Relaxed structures: Fm-3m YP(100) on Fm-3m TaN(100)

5 cells of YP(100) on 8 of TaN(100), with [031] along [001]; the film is strained by −2.1% and −2.1% in the plane and +0.6% along its normal. The learned potential PET-MAD placed the film on the substrate, for up to three pairs of terminations. DFT then relaxed up to 6 Å on each side of the interface, with the rest of the substrate held and the rest of the film rigid, and the same atoms of each slab alone.

The interface (48 N, 25 P, 48 Ta and 25 Y atoms), relaxed in r2SCAN+rVV10:
146
Lattice="6.2063 6.2063 0 -6.2063 6.2063 0 0 0 38.4" pbc="T T F"
N -0.277 3.003 6.522
N 2.826 3.003 6.522
N -3.381 6.106 6.522
N -0.277 6.106 6.522
N 2.826 6.106 6.522
N 5.929 6.106 6.522
N -0.277 9.209 6.522
N 2.826 9.209 6.522
Ta 1.272 1.448 6.883
Ta -1.831 4.551 6.883
Ta 1.272 4.551 6.883
Ta 4.376 4.551 6.883
Ta -1.831 7.654 6.883
Ta 1.272 7.654 6.883
Ta 4.376 7.654 6.883
Ta 1.272 10.757 6.883
Ta -0.238 3.025 8.809
Ta 2.865 3.025 8.809
Ta -3.341 6.128 8.809
Ta -0.238 6.128 8.809
Ta 2.865 6.128 8.809
Ta 5.969 6.128 8.809
Ta -0.238 9.231 8.809
Ta 2.865 9.231 8.809
N 1.314 1.476 9.06
N -1.789 4.58 9.06
N 1.314 4.58 9.06
N 4.418 4.579 9.06
N -1.789 7.683 9.06
N 1.314 7.683 9.06
N 4.418 7.683 9.06
N 1.314 10.786 9.06
N -0.301 3.011 11.063
N 2.802 3.011 11.063
N -3.404 6.114 11.063
N -0.301 6.114 11.063
N 2.802 6.114 11.063
N 5.905 6.114 11.063
N -0.301 9.217 11.063
N 2.802 9.217 11.063
Ta 1.259 1.462 11.275
Ta -1.844 4.565 11.275
Ta 1.259 4.565 11.275
Ta 4.362 4.565 11.275
Ta -1.844 7.668 11.275
Ta 1.259 7.668 11.275
Ta 4.362 7.668 11.275
Ta 1.259 10.771 11.275
Ta -0.015 2.95 13.245
Ta 3.009 3.061 13.268
Ta 3.092 6.029 13.252
Ta -0.293 6.091 13.334
Ta 6.091 6.14 13.261
Ta -3.107 6.168 13.286
Ta -0.012 9.213 13.287
Ta 2.794 9.173 13.34
N -1.736 4.384 13.358
N 1.411 4.611 13.436
N 1.392 7.457 13.378
N 4.515 7.718 13.396
N 1.469 10.891 13.475
N -4.695 7.647 13.551
N -1.644 7.79 13.594
N -1.58 10.733 13.597
N -0.15 2.874 15.445
Ta -1.572 4.627 15.495
N 2.922 5.989 15.502
N -3.191 6.138 15.522
N 5.979 6.176 15.512
N -0.142 6.319 15.548
Ta 1.537 7.695 15.51
N 2.935 9.442 15.458
N 2.871 3.093 15.551
Ta 1.236 4.606 15.614
Ta 4.354 7.679 15.565
N -0.076 9.211 15.571
Ta 1.304 10.851 15.682
Ta -4.746 7.662 15.783
Ta -1.69 10.713 15.846
Ta -1.739 7.79 15.878
Ta 3.045 9.045 17.527
Ta -0.229 3.285 17.597
N -1.915 4.63 17.581
N -1.486 1.523 17.678
Ta -0.279 6.094 17.723
Ta 3.18 6.197 17.709
N 1.436 7.595 17.662
N 1.472 4.7 17.763
Ta -3.466 6.136 17.775
Ta -6.132 6.195 17.771
N 1.429 10.563 17.755
Ta 2.977 3.081 17.935
Ta -0.166 9.098 17.865
N 1.324 1.762 17.959
N -1.861 7.591 18.138
N -1.507 10.81 18.08
P -0.872 4.729 20.23
P -4.7 6.01 20.242
P 3.849 7.28 20.334
P 0.274 8.593 20.444
P 2.731 3.455 20.5
Y -2.116 7.266 20.523
Y -1.092 11.002 20.5
Y 0.287 2.21 20.561
Y 1.496 5.992 20.604
Y -3.474 3.602 20.665
P 0.248 2.28 23.305
P -3.461 3.539 23.335
P 1.493 6.01 23.326
P -2.222 7.234 23.317
P -0.986 10.992 23.311
Y 2.75 3.513 23.359
Y -0.968 4.77 23.357
Y -4.713 6.021 23.354
Y 3.973 7.243 23.353
Y 0.237 8.507 23.353
Y 0.257 2.286 26.174
Y -3.467 3.527 26.174
P 2.739 3.527 26.174
P -0.985 4.769 26.174
P -4.709 6.01 26.174
Y 1.498 6.01 26.174
Y -2.226 7.251 26.174
P 3.98 7.251 26.174
P 0.257 8.492 26.174
Y -0.985 10.975 26.174
P 0.253 2.29 29.002
P -3.471 3.531 29.002
Y 2.738 3.53 29.026
Y -0.986 4.771 29.026
Y -4.71 6.012 29.026
P 1.494 6.014 29.002
P -2.229 7.255 29.002
Y 3.979 7.254 29.026
Y 0.255 8.495 29.026
P -0.988 10.979 29.002
Y 0.256 2.291 31.77
Y -3.468 3.532 31.77
Y 1.498 6.015 31.77
Y -2.226 7.256 31.77
Y -0.985 10.98 31.77
P 2.739 3.532 31.893
P -0.985 4.774 31.893
P -4.709 6.015 31.893
P 3.98 7.256 31.893
P 0.256 8.497 31.893

The strained slab of Fm-3m YP(100) alone (25 P and 25 Y atoms), relaxed in r2SCAN+rVV10:
50
Lattice="6.2063 6.2063 0 -6.2063 6.2063 0 0 0 25.6" pbc="T T F"
P 2.594 3.524 7.08
P -1.129 4.766 7.08
P -4.853 6.007 7.08
P 3.836 7.248 7.08
P 0.112 8.489 7.08
Y 0.112 2.283 7.203
Y 1.353 6.007 7.203
Y -2.371 7.248 7.203
Y 2.594 9.731 7.203
Y -1.129 10.972 7.203
Y 2.593 3.522 9.947
Y -1.13 4.763 9.947
Y -4.854 6.005 9.947
Y 3.835 7.246 9.947
Y 0.111 8.487 9.947
P 0.109 2.282 9.97
P 1.35 6.006 9.97
P -2.374 7.247 9.97
P 2.591 9.73 9.97
P -1.133 10.971 9.97
Y 0.113 2.278 12.8
P 2.596 3.52 12.8
P -1.128 4.761 12.8
P -4.852 6.002 12.8
Y 1.354 6.002 12.8
Y -2.369 7.243 12.8
P 3.837 7.243 12.8
P 0.113 8.485 12.8
Y 2.596 9.726 12.8
Y -1.128 10.967 12.8
P 0.11 2.283 15.629
P 1.351 6.006 15.629
P -2.373 7.247 15.629
P 2.592 9.73 15.629
P -1.131 10.971 15.629
Y 2.595 3.522 15.652
Y -1.129 4.763 15.652
Y -4.853 6.005 15.652
Y 3.836 7.246 15.652
Y 0.112 8.487 15.652
Y 0.113 2.283 18.397
Y 1.354 6.007 18.397
Y -2.369 7.248 18.397
Y 2.596 9.731 18.397
Y -1.128 10.972 18.397
P 2.596 3.525 18.52
P -1.128 4.766 18.52
P -4.852 6.007 18.52
P 3.837 7.248 18.52
P 0.113 8.49 18.52
